Relaxed structures from a DFT study of these cases:
- MoCl5 adsorbed on a full inhibitor layer of aniline (bound by aniline → C6H6N* + ½ H2; 3.4 per nm²) on bare WC(0001), ending in W
- the reaction MoCl5 → MoCl4* + Cl* at a full inhibitor layer of aniline (bound by aniline → C6H6N* + ½ H2; 3.4 per nm²) on bare WC(0001), ending in W
- MoCl5 adsorbed on a full inhibitor layer of aniline (bound by aniline → C6H6N* + ½ H2; 3.4 per nm²), less one molecule per cell, on bare WC(0001), ending in W
- the reaction MoCl5 → MoCl4* + Cl* at a full inhibitor layer of aniline (bound by aniline → C6H6N* + ½ H2; 3.4 per nm²), less one molecule per cell, on bare WC(0001), ending in W

They can include metastable forms and reference structures, such as a clean host or a free molecule. Learned potentials proposed many of the starting structures, and made any amorphous part.

A slab (C54Cl5H18MoN3W48, net moment 2 μB), relaxed in r2SCAN+rVV10 with the first 36 atoms held:
129
Lattice="10.0706 0 0 -5.0353 8.7213 0 0 0 30" pbc="T T F"
W 0 0 6
W 5.035 0 6
W 2.518 1.454 6
W 7.553 1.454 6
W 0 2.907 6
W 5.035 2.907 6
W -2.518 4.361 6
W 2.518 4.361 6
W 0 5.814 6
W 5.035 5.814 6
W -2.518 7.268 6
W 2.518 7.268 6
C 1.679 0 7.416
C 6.714 0 7.416
C -0.839 1.454 7.416
C 4.196 1.454 7.416
C 1.679 2.907 7.416
C 6.714 2.907 7.416
C -0.839 4.361 7.416
C 4.196 4.361 7.416
C -3.357 5.814 7.416
C 1.679 5.814 7.416
C -0.839 7.268 7.416
C 4.196 7.268 7.416
W 0 0 8.833
W 5.035 0 8.833
W 2.518 1.454 8.833
W 7.553 1.454 8.833
W 0 2.907 8.833
W 5.035 2.907 8.833
W -2.518 4.361 8.833
W 2.518 4.361 8.833
W 0 5.814 8.833
W 5.035 5.814 8.833
W -2.518 7.268 8.833
W 2.518 7.268 8.833
C 9.226 1.448 10.249
C 1.682 2.908 10.246
C -0.838 7.271 10.25
C 1.677 0 10.25
C 6.715 0 10.263
C 4.199 1.455 10.252
C 6.714 2.906 10.257
C -0.844 4.365 10.251
C 4.2 4.361 10.253
C -3.356 5.811 10.261
C 1.682 5.821 10.253
C 4.194 7.265 10.258
W -0.004 2.903 11.64
W 5.039 0.001 11.671
W 2.522 1.454 11.657
W 7.55 1.45 11.68
W 5.037 2.905 11.672
W 2.524 4.366 11.653
W 7.546 4.359 11.681
W 0.005 5.824 11.66
W 5.036 5.81 11.675
W -2.511 7.269 11.672
W 2.52 7.273 11.683
W 5.028 8.719 11.666
C 1.662 0.01 13.08
C 9.22 1.431 13.095
C 4.201 1.471 13.113
C 1.682 2.905 13.055
C 6.705 2.893 13.133
C 4.182 4.343 13.096
C -0.855 4.366 13.065
C -3.34 5.822 13.145
C 1.694 5.836 13.113
C -0.821 7.268 13.084
C 4.185 7.266 13.123
C 1.677 8.716 13.15
W 2.509 1.457 14.44
W 0.015 2.903 14.423
W 5.022 8.69 14.448
W 4.969 0.027 14.49
W 7.567 1.459 14.499
W 5.023 2.952 14.506
W 2.49 4.333 14.482
W 7.583 4.301 14.533
W 0.014 5.77 14.474
W 5.038 5.758 14.452
W -2.502 7.411 14.468
W 2.526 7.253 14.579
C -0.694 4.275 16.004
C 6.552 0.284 16.165
C 6.359 5.383 16.203
C -3.623 6.838 16.19
C 1.441 2.953 16.259
H -2.657 4.846 16.347
H -0.449 8.015 16.379
C -0.052 2.982 16.476
C 1.467 5.389 16.494
H 8.544 1.073 16.578
H 1.919 2.021 16.647
C 2.216 4.164 16.598
C 0.006 5.508 16.554
N 2.274 6.558 16.736
C 5.328 0.011 16.816
N 5.228 3.331 16.827
C 7.517 0.975 16.937
H 6.083 2.826 17.074
C 5.43 4.732 17.092
H 3.158 6.297 17.176
H -0.462 2.466 17.332
C -4.266 7.522 17.278
H 4.504 2.953 17.436
H 2.968 4.121 17.374
H -0.443 6.077 17.365
H 1.797 7.201 17.364
H -4.164 8.603 17.364
C 5.027 0.416 18.129
H -1.955 8.492 18.107
C 4.908 5.428 18.155
C 7.259 1.326 18.276
C 5.135 6.828 18.262
N 3.821 0.154 18.673
C 6.051 1.043 18.877
H 8.041 1.801 18.859
H 4.329 4.917 18.919
H 4.723 7.355 19.116
Cl 0.737 1.519 19.425
H 3.541 0.64 19.515
Cl 1.639 5.715 19.726
H 5.879 1.291 19.918
Cl -1.214 4.122 19.923
Cl 3.423 3.035 20.367
Mo 1.054 3.596 20.392
Cl 0.867 3.478 22.601

A slab (C54Cl5H18MoN3W48, net moment 2.6 μB), relaxed in r2SCAN+rVV10 with the first 36 atoms held:
129
Lattice="10.0706 0 0 -5.0353 8.7213 0 0 0 30" pbc="T T F"
W 0 0 6
W 5.035 0 6
W 2.518 1.454 6
W 7.553 1.454 6
W 0 2.907 6
W 5.035 2.907 6
W -2.518 4.361 6
W 2.518 4.361 6
W 0 5.814 6
W 5.035 5.814 6
W -2.518 7.268 6
W 2.518 7.268 6
C 1.679 0 7.416
C 6.714 0 7.416
C -0.839 1.454 7.416
C 4.196 1.454 7.416
C 1.679 2.907 7.416
C 6.714 2.907 7.416
C -0.839 4.361 7.416
C 4.196 4.361 7.416
C -3.357 5.814 7.416
C 1.679 5.814 7.416
C -0.839 7.268 7.416
C 4.196 7.268 7.416
W 0 0 8.833
W 5.035 0 8.833
W 2.518 1.454 8.833
W 7.553 1.454 8.833
W 0 2.907 8.833
W 5.035 2.907 8.833
W -2.518 4.361 8.833
W 2.518 4.361 8.833
W 0 5.814 8.833
W 5.035 5.814 8.833
W -2.518 7.268 8.833
W 2.518 7.268 8.833
C -0.838 1.452 10.25
C 1.68 2.905 10.248
C 6.716 2.909 10.245
C -0.839 4.369 10.247
C 4.197 4.363 10.248
C 4.198 1.448 10.251
C -3.356 5.82 10.261
C 1.68 5.818 10.256
C -0.841 7.271 10.26
C 4.193 7.269 10.263
C -3.358 8.717 10.258
C 1.679 8.718 10.263
W 0.005 2.914 11.644
W 5.025 2.904 11.648
W 10.069 0.001 11.675
W 2.517 1.447 11.661
W 7.555 1.46 11.659
W -2.519 4.369 11.664
W 2.516 4.361 11.655
W 0.007 5.819 11.673
W 5.033 5.813 11.673
W -2.514 7.27 11.695
W 2.52 7.266 11.695
W 0.01 8.719 11.682
C -0.813 1.462 13.08
C 4.209 1.459 13.111
C 1.68 2.89 13.075
C 6.683 2.926 13.058
C 4.168 4.326 13.075
C -0.825 4.373 13.062
C -3.344 5.824 13.14
C 1.68 5.789 13.116
C -0.818 7.256 13.145
C 4.172 7.268 13.144
C -3.37 8.72 13.1
C 1.698 8.704 13.126
W 2.511 1.425 14.43
W 7.575 1.557 14.427
W 4.999 5.712 14.437
W 5.101 0.017 14.479
W 9.957 0.058 14.471
W 0.009 2.941 14.454
W 5.028 2.924 14.456
W 2.511 4.312 14.482
W 7.512 4.303 14.462
W 0.018 5.777 14.498
W 2.537 7.192 14.628
W -2.503 7.372 14.55
H 4.041 6.54 15.655
C 8.354 0.125 15.965
C 6.895 0.321 16.07
C 6.317 5.099 16.104
C -3.304 6.421 16.346
Cl 3.486 0.106 16.382
C -0.654 4.295 16.361
C 1.428 2.95 16.451
C -0.016 2.998 16.595
N 5.178 3.046 16.696
C 2.21 4.16 16.69
H -1.695 4.31 16.7
C 0.078 5.537 16.673
H 1.881 2.041 16.842
C 1.49 5.374 16.759
H 5.916 2.376 16.927
N 2.259 6.513 16.988
C 5.63 4.353 17.09
H -4.895 8.541 17.076
C 9.156 0.091 17.151
H -0.512 2.279 17.226
H 4.388 2.751 17.274
H 3.101 4.119 17.302
H -0.392 6.304 17.282
C 6.434 0.559 17.42
H 3.154 6.291 17.414
H 5.376 0.621 17.634
H 1.77 7.194 17.567
C -3.449 6.876 17.695
H -3.066 7.837 18.02
C 8.655 0.382 18.387
C 5.433 4.85 18.358
C 7.271 0.657 18.503
C 5.976 6.116 18.648
H 4.902 4.28 19.113
H 9.298 0.383 19.262
Cl 3.631 1.803 19.44
H 5.889 6.507 19.654
N 6.703 0.987 19.781
H 6.44 1.971 19.815
Cl 0.853 6.727 20.013
H 7.376 0.842 20.53
Mo -0.285 8.71 20.519
Cl -2.27 7.678 21.118
Cl 5.415 0.919 22.487

A slab (C48Cl5H12MoN2W48, net moment 2.8 μB), relaxed in r2SCAN+rVV10 with the first 36 atoms held:
116
Lattice="10.0706 0 0 -5.0353 8.7213 0 0 0 27.5" pbc="T T F"
W 0 0 6
W 5.035 0 6
W 2.518 1.454 6
W 7.553 1.454 6
W 0 2.907 6
W 5.035 2.907 6
W -2.518 4.361 6
W 2.518 4.361 6
W 0 5.814 6
W 5.035 5.814 6
W -2.518 7.268 6
W 2.518 7.268 6
C 1.679 0 7.416
C 6.714 0 7.416
C -0.839 1.454 7.416
C 4.196 1.454 7.416
C 1.679 2.907 7.416
C 6.714 2.907 7.416
C -0.839 4.361 7.416
C 4.196 4.361 7.416
C -3.357 5.814 7.416
C 1.679 5.814 7.416
C -0.839 7.268 7.416
C 4.196 7.268 7.416
W 0 0 8.833
W 5.035 0 8.833
W 2.518 1.454 8.833
W 7.553 1.454 8.833
W 0 2.907 8.833
W 5.035 2.907 8.833
W -2.518 4.361 8.833
W 2.518 4.361 8.833
W 0 5.814 8.833
W 5.035 5.814 8.833
W -2.518 7.268 8.833
W 2.518 7.268 8.833
C 9.233 1.447 10.249
C 4.196 1.454 10.25
C 1.683 2.906 10.248
C -0.843 4.363 10.249
C 6.713 2.913 10.25
C 4.199 4.364 10.251
C -3.359 5.817 10.254
C 1.682 5.819 10.254
C -0.841 7.269 10.251
C 4.193 7.269 10.258
C -3.359 8.719 10.256
C 1.678 8.716 10.254
W -0.003 2.896 11.65
W 2.523 1.445 11.664
W 7.557 1.453 11.66
W 5.035 2.913 11.664
W -2.524 4.374 11.675
W 2.525 4.366 11.658
W -0.002 5.819 11.662
W 5.034 5.818 11.674
W -2.519 7.267 11.674
W 2.518 7.267 11.687
W -0.005 8.717 11.662
W 5.03 8.72 11.683
C 9.237 1.433 13.125
C 4.201 1.454 13.109
C 1.699 2.886 13.062
C 6.72 2.933 13.077
C -0.869 4.357 13.074
C 4.2 4.352 13.094
C -3.349 5.824 13.123
C 1.682 5.823 13.121
C -0.847 7.265 13.11
C 4.18 7.28 13.137
C -3.376 8.704 13.121
C 1.675 8.699 13.093
W 2.513 1.442 14.436
W 7.476 1.474 14.422
W 0.059 2.952 14.423
W 5.029 5.81 14.438
W 5.013 0.017 14.481
W 5.052 2.936 14.514
W 2.538 4.332 14.478
W -2.487 4.373 14.541
W 0.016 5.789 14.467
W -2.543 7.271 14.504
W 5.041 8.668 14.541
W 2.509 7.28 14.603
C 6.649 0.249 15.93
C -0.671 4.317 15.976
C 6.702 2.722 16.187
C 1.498 2.954 16.234
C 7.48 1.448 16.423
C -0.008 2.996 16.448
H 1.939 2.013 16.633
H 7.249 3.61 16.595
C 2.264 4.161 16.62
C 1.516 5.364 16.604
C 0.076 5.478 16.569
C 5.359 0.196 16.674
C 5.295 2.706 16.715
N 2.289 6.55 16.796
Cl -2.254 7.528 16.922
Cl 4.904 8.547 17.056
C 4.859 1.436 17.23
H 3.145 4.102 17.24
H 8.024 1.318 17.348
H -0.404 2.522 17.336
H -0.419 6.147 17.263
H 3.154 6.336 17.304
H 0.085 8.034 17.255
H 5.054 3.555 17.35
H 1.796 7.241 17.352
N 3.972 1.429 18.22
Mo 6.059 6.597 18.221
H 3.553 0.582 18.585
H 3.683 2.3 18.639
Cl -2.699 4.771 18.857
Cl 4.123 5.539 19.129
Cl -3.469 8.136 19.868

A slab (C48Cl5H12MoN2W48, net moment 2.7 μB), relaxed in r2SCAN+rVV10 with the first 36 atoms held:
116
Lattice="10.0706 0 0 -5.0353 8.7213 0 0 0 27.5" pbc="T T F"
W 0 0 6
W 5.035 0 6
W 2.518 1.454 6
W 7.553 1.454 6
W 0 2.907 6
W 5.035 2.907 6
W -2.518 4.361 6
W 2.518 4.361 6
W 0 5.814 6
W 5.035 5.814 6
W -2.518 7.268 6
W 2.518 7.268 6
C 1.679 0 7.416
C 6.714 0 7.416
C -0.839 1.454 7.416
C 4.196 1.454 7.416
C 1.679 2.907 7.416
C 6.714 2.907 7.416
C -0.839 4.361 7.416
C 4.196 4.361 7.416
C -3.357 5.814 7.416
C 1.679 5.814 7.416
C -0.839 7.268 7.416
C 4.196 7.268 7.416
W 0 0 8.833
W 5.035 0 8.833
W 2.518 1.454 8.833
W 7.553 1.454 8.833
W 0 2.907 8.833
W 5.035 2.907 8.833
W -2.518 4.361 8.833
W 2.518 4.361 8.833
W 0 5.814 8.833
W 5.035 5.814 8.833
W -2.518 7.268 8.833
W 2.518 7.268 8.833
C 9.232 1.447 10.249
C 4.196 1.455 10.248
C 1.683 2.908 10.248
C -0.843 4.364 10.248
C -0.841 7.269 10.248
C 6.713 2.913 10.25
C 4.2 4.365 10.255
C 1.685 5.819 10.255
C 6.709 5.817 10.254
C 4.194 7.267 10.26
C -3.361 8.719 10.252
C 1.68 8.715 10.254
W -0.005 2.898 11.649
W 2.521 1.445 11.658
W 7.557 1.453 11.661
W 5.035 2.914 11.666
W -2.526 4.375 11.672
W 2.527 4.367 11.663
W 0 5.82 11.659
W 5.033 5.818 11.682
W -2.521 7.267 11.67
W 2.522 7.266 11.693
W -0.004 8.717 11.658
W 5.029 8.718 11.681
C 4.197 1.448 13.098
C 9.233 1.44 13.122
C 1.693 2.888 13.059
C 6.722 2.932 13.08
C -0.869 4.361 13.068
C 4.203 4.357 13.116
C -3.352 5.826 13.129
C 1.683 5.825 13.128
C -0.849 7.262 13.095
C -3.372 8.702 13.109
C 1.678 8.702 13.095
C 4.189 7.268 13.158
W 2.511 1.439 14.423
W 7.475 1.473 14.437
W 0.048 2.96 14.425
W 5.006 0.004 14.474
W 5.036 2.898 14.508
W 2.524 4.319 14.479
W -2.48 4.382 14.517
W 0.006 5.805 14.463
W 5.053 5.808 14.499
W -2.529 7.275 14.498
W -5.017 8.705 14.512
W 2.508 7.29 14.608
C 6.634 0.227 15.933
C -0.695 4.343 15.986
C 6.637 2.683 16.239
C 1.468 2.981 16.248
C 7.43 1.429 16.451
C -0.033 3.036 16.454
H 1.909 2.037 16.633
H 7.148 3.58 16.645
C 2.251 4.178 16.623
C 1.509 5.385 16.608
C 0.072 5.5 16.564
C 5.335 0.116 16.66
C 5.206 2.607 16.701
N 2.273 6.57 16.816
Cl -0.061 0.121 17.035
Cl 5.139 5.621 16.995
Cl -2.346 7.341 17
C 4.793 1.327 17.202
H 3.135 4.112 17.24
H -0.413 6.192 17.24
H 0.061 7.939 17.214
H -0.45 2.556 17.327
H 4.911 3.425 17.342
H 3.169 6.36 17.26
H 7.976 1.295 17.374
H 1.79 7.247 17.396
N 3.888 1.299 18.175
Mo -4.213 7.314 18.546
H 3.537 0.443 18.588
H 3.55 2.159 18.574
Cl 3.958 6.932 19.874
Cl -2.936 8.264 20.26

A slab (C48H12N2W48), relaxed in r2SCAN+rVV10 with the first 36 atoms held:
110
Lattice="10.0706 0 0 -5.0353 8.7213 0 0 0 25" pbc="T T F"
W 0 0 6
W 5.035 0 6
W 2.518 1.454 6
W 7.553 1.454 6
W 0 2.907 6
W 5.035 2.907 6
W -2.518 4.361 6
W 2.518 4.361 6
W 0 5.814 6
W 5.035 5.814 6
W -2.518 7.268 6
W 2.518 7.268 6
C 1.679 0 7.416
C 6.714 0 7.416
C -0.839 1.454 7.416
C 4.196 1.454 7.416
C 1.679 2.907 7.416
C 6.714 2.907 7.416
C -0.839 4.361 7.416
C 4.196 4.361 7.416
C -3.357 5.814 7.416
C 1.679 5.814 7.416
C -0.839 7.268 7.416
C 4.196 7.268 7.416
W 0 0 8.833
W 5.035 0 8.833
W 2.518 1.454 8.833
W 7.553 1.454 8.833
W 0 2.907 8.833
W 5.035 2.907 8.833
W -2.518 4.361 8.833
W 2.518 4.361 8.833
W 0 5.814 8.833
W 5.035 5.814 8.833
W -2.518 7.268 8.833
W 2.518 7.268 8.833
C 9.231 1.449 10.246
C 1.684 2.909 10.25
C -0.839 7.268 10.247
C 1.677 0 10.251
C 4.198 1.457 10.253
C 6.711 2.913 10.254
C -0.843 4.366 10.251
C 4.199 4.362 10.255
C 1.684 5.819 10.258
C 6.711 5.813 10.254
C 4.192 7.266 10.259
C 1.679 8.715 10.257
W -0.003 2.902 11.646
W 10.063 0 11.67
W 2.525 1.449 11.662
W 7.551 1.454 11.659
W 5.035 2.912 11.674
W 2.526 4.367 11.666
W 7.547 4.369 11.677
W 0.002 5.82 11.663
W 5.033 5.812 11.676
W -2.516 7.265 11.664
W 2.518 7.264 11.694
W -0.002 8.719 11.662
C 9.222 1.45 13.096
C 4.201 1.452 13.119
C 1.694 2.901 13.063
C 6.717 2.927 13.101
C 4.204 4.347 13.116
C -0.862 4.366 13.078
C -3.348 5.81 13.113
C 1.679 5.825 13.145
C -0.838 7.263 13.089
C 4.187 7.269 13.136
C -3.369 8.709 13.094
C 1.666 8.702 13.099
W 2.509 1.428 14.442
W 7.489 1.449 14.431
W 0.043 2.938 14.414
W -2.54 7.28 14.436
W 5.059 2.924 14.534
W 2.531 4.327 14.487
W -0.016 5.805 14.486
W 5.064 5.821 14.455
W -0.044 8.72 14.489
W 5.039 8.701 14.454
W -2.475 4.38 14.553
W 2.541 7.284 14.635
C 6.666 0.162 15.973
C -0.687 4.284 16.034
C 1.48 2.932 16.216
C 6.742 2.59 16.357
C 7.503 1.31 16.472
H 1.939 1.966 16.546
C -0.018 2.96 16.451
C 2.253 4.121 16.637
C 1.513 5.332 16.618
C 0.065 5.466 16.588
C 5.331 0.101 16.668
H 7.285 3.47 16.738
C 5.307 2.587 16.777
N 2.319 6.496 16.839
C 4.789 1.315 17.166
H 3.227 6.259 17.224
H -0.013 7.924 17.194
H 8.231 1.146 17.258
H -0.421 2.408 17.291
H 3.136 4.041 17.26
H -0.417 6.145 17.284
H 5.002 3.432 17.391
H 1.871 7.206 17.407
H 3.217 0.401 18.075
N 3.768 1.246 18.065
H 3.256 2.089 18.264

A slab (C48Cl5H12MoN2W48, net moment 2.9 μB), relaxed in r2SCAN+rVV10 with the first 36 atoms held:
116
Lattice="10.0706 0 0 -5.0353 8.7213 0 0 0 27.5" pbc="T T F"
W 0 0 6
W 5.035 0 6
W 2.518 1.454 6
W 7.553 1.454 6
W 0 2.907 6
W 5.035 2.907 6
W -2.518 4.361 6
W 2.518 4.361 6
W 0 5.814 6
W 5.035 5.814 6
W -2.518 7.268 6
W 2.518 7.268 6
C 1.679 0 7.416
C 6.714 0 7.416
C -0.839 1.454 7.416
C 4.196 1.454 7.416
C 1.679 2.907 7.416
C 6.714 2.907 7.416
C -0.839 4.361 7.416
C 4.196 4.361 7.416
C -3.357 5.814 7.416
C 1.679 5.814 7.416
C -0.839 7.268 7.416
C 4.196 7.268 7.416
W 0 0 8.833
W 5.035 0 8.833
W 2.518 1.454 8.833
W 7.553 1.454 8.833
W 0 2.907 8.833
W 5.035 2.907 8.833
W -2.518 4.361 8.833
W 2.518 4.361 8.833
W 0 5.814 8.833
W 5.035 5.814 8.833
W -2.518 7.268 8.833
W 2.518 7.268 8.833
C 9.232 1.447 10.249
C 4.198 1.457 10.25
C 1.683 2.909 10.249
C -0.841 7.268 10.247
C 6.713 2.913 10.255
C -0.844 4.365 10.253
C 4.2 4.364 10.255
C 1.682 5.819 10.257
C 6.71 5.813 10.262
C 4.194 7.267 10.26
C -3.359 8.72 10.252
C 1.681 8.716 10.256
W -0.003 2.898 11.647
W 2.525 1.45 11.657
W 7.556 1.451 11.659
W 5.038 2.914 11.67
W 2.524 4.367 11.659
W 7.546 4.368 11.684
W -0.001 5.818 11.662
W 5.031 5.815 11.68
W -2.517 7.267 11.669
W 2.517 7.266 11.687
W -0.002 8.72 11.655
W 5.028 8.718 11.676
C 9.23 1.433 13.117
C 4.205 1.456 13.105
C 1.699 2.899 13.057
C 6.719 2.924 13.097
C 4.196 4.349 13.111
C -0.857 4.363 13.08
C -3.347 5.81 13.147
C 1.677 5.826 13.132
C -0.837 7.267 13.087
C 4.181 7.282 13.145
C -3.377 8.719 13.095
C 1.671 8.7 13.091
W 2.517 1.43 14.428
W 7.48 1.446 14.431
W 0.059 2.943 14.415
W -2.498 7.337 14.44
W 4.995 0.003 14.48
W 5.045 2.912 14.526
W 2.526 4.333 14.483
W 0.008 5.795 14.485
W 5.001 5.813 14.451
W -5.024 8.707 14.504
W -2.454 4.331 14.573
W 2.516 7.273 14.615
C 6.634 0.171 15.948
C -0.656 4.267 16.015
C 1.492 2.936 16.237
C 6.72 2.6 16.333
Cl -3.373 5.908 16.266
C 7.468 1.323 16.458
C -0.007 2.956 16.451
H 1.961 1.993 16.605
C 2.247 4.142 16.638
C 1.505 5.352 16.632
C 0.057 5.472 16.582
C 5.306 0.116 16.656
C 5.275 2.616 16.739
H 7.287 3.427 16.771
N 2.309 6.518 16.846
Cl 5.013 8.368 17.1
C 4.788 1.34 17.193
H 3.216 6.288 17.241
H -0.007 7.946 17.21
H 8.127 1.157 17.296
H -0.419 2.408 17.288
H 3.123 4.065 17.269
H -0.446 6.128 17.289
H 5 3.457 17.373
H 1.879 7.218 17.446
N 3.81 1.285 18.091
H 3.461 0.404 18.454
H 3.43 2.113 18.523
Mo 0.235 0.238 19.377
Cl -2.841 7.717 19.746
Cl 1.235 2.271 19.846
Cl 3.002 8.553 19.763
